Relaxed structures: MgAl2Se4 on SnSe2

In the stack, the two sheets are strained by up to about 3% to share a cell.

The stack (Al14Mg7Se42Sn7), relaxed in r2SCAN+rVV10:
70
Lattice="10.1726 0 0 5.0863 8.8098 0 0 0 30.408" pbc="T T F"
Se 4.358 0.841 7.007
Se 10.899 2.094 7.01
Se 7.264 3.352 7.007
Se 3.637 4.614 7.007
Se 10.17 5.873 7.005
Se 6.538 7.131 7.013
Se 13.076 8.391 7.011
Sn -0.001 -0.001 8.588
Sn 6.538 1.26 8.58
Sn 2.909 2.515 8.578
Sn 9.445 3.774 8.573
Sn 5.81 5.032 8.582
Sn 12.351 6.294 8.574
Sn 8.718 7.55 8.578
Se 11.632 4.2 10.141
Se 2.181 0.419 10.16
Se 8.722 1.673 10.158
Se 5.087 2.938 10.161
Se 7.99 5.441 10.151
Se 4.356 6.717 10.158
Se 10.885 7.972 10.151
Se 0.305 0.168 13.807
Se 3.942 1.426 13.815
Se 7.571 2.691 13.815
Se 11.204 3.943 13.837
Se 4.667 5.199 13.815
Se 8.305 6.469 13.825
Se 11.943 7.717 13.824
Al 8.304 0.591 14.88
Al 1.761 1.842 14.884
Al 5.392 3.105 14.882
Al 9.023 4.366 14.884
Al 12.664 5.621 14.897
Al 6.118 6.881 14.88
Al 9.761 8.142 14.887
Se 8.297 0.596 17.168
Se 1.762 1.831 17.171
Se 5.4 3.112 17.17
Se 9.033 4.36 17.171
Se 12.666 5.626 17.184
Se 6.136 6.887 17.167
Se 9.752 8.152 17.173
Mg 0.287 0.163 18.623
Mg 3.953 1.464 18.623
Mg 7.581 2.691 18.623
Mg 11.21 3.919 18.622
Mg 4.705 5.219 18.623
Mg 8.332 6.447 18.624
Mg 11.917 7.745 18.622
Se 6.121 1.018 20.077
Se 9.754 2.262 20.074
Se 3.222 3.54 20.072
Se 6.86 4.785 20.075
Se 10.493 6.034 20.07
Se 14.103 7.299 20.072
Se 7.578 8.56 20.061
Al 7.574 8.558 22.345
Al 6.12 1.007 22.361
Al 9.756 2.266 22.358
Al 3.216 3.524 22.355
Al 6.848 4.784 22.359
Al 10.479 6.042 22.353
Al 14.115 7.303 22.356
Se 0.31 0.169 23.421
Se 3.94 1.426 23.421
Se 7.576 2.686 23.422
Se 11.208 3.946 23.419
Se 4.668 5.204 23.421
Se 8.301 6.463 23.419
Se 11.933 7.719 23.421
